Relaxed point defects in ZnLu3Cu2N (Fd-3m)

Each is one defect in a periodic cell, named by the atoms that it adds and removes. Nearby atoms may have rearranged, and its site needn't be the most stable one. Unless it was free, the lattice is the bulk crystal's, which may come from another functional.

One interstitial He atom (Cu16HeLu24N8Zn8), relaxed in r2SCAN with the lattice free:
57
Lattice="-6.1263 0.0002 6.1263 6.1264 0 6.1264 -0.0002 12.2621 0.0002" pbc="T T T"
N -0.01 6.118 0.024
Zn -0.012 12.227 0.022
Cu 0.57 2.471 0.604
Lu 1.515 5.279 1.549
Lu -0.854 7.647 1.549
Lu 1.514 10.015 1.549
Lu -1.55 10.711 2.255
Cu 0.57 0.56 2.493
Cu 2.459 2.471 2.493
Zn -0.012 3.066 3.075
Zn -3.072 6.128 3.088
N 3.039 6.118 3.073
N -0.01 9.176 3.073
Zn 3.041 12.227 3.075
Cu -2.493 3.634 3.668
Cu -0.602 5.531 3.665
Cu 3.631 9.763 3.665
Lu 1.514 7.647 3.918
Lu -1.548 0.8 4.612
Lu 4.578 2.231 4.612
Lu 2.22 4.582 4.613
Lu 4.577 6.938 4.612
Lu -1.549 8.356 4.612
Lu -3.905 10.712 4.611
Lu 0.808 10.711 4.613
Lu 1.515 1.516 5.185
Lu -4.612 7.647 5.306
Cu -0.604 3.634 5.556
Cu -2.496 5.531 5.559
Cu 5.524 9.763 5.559
Cu 3.633 11.66 5.556
Zn -3.086 3.066 6.149
Zn -0.025 6.128 6.136
Zn 3.054 9.165 6.136
N 0.029 0.037 6.19
N 2.999 2.994 6.19
N -3.087 9.176 6.151
Cu -3.667 0.561 6.731
Cu 2.463 6.702 6.726
Cu 0.566 8.591 6.726
Lu 4.576 4.582 6.969
Lu -1.547 10.712 6.969
Lu -0.976 1.516 7.675
He 1.512 1.514 7.678
Lu 4.005 1.516 7.675
Lu 1.515 4.001 7.675
Lu -2.243 7.647 7.675
Lu 1.514 11.292 7.675
Lu -1.547 4.582 8.381
Cu 0.565 6.703 8.624
Cu 2.464 8.591 8.624
N 3 0.037 9.16
N 0.029 2.994 9.16
Zn -0.025 9.166 9.214
Cu -0.604 11.66 9.794
Lu 1.515 1.516 10.165
Lu 0.808 4.582 10.737
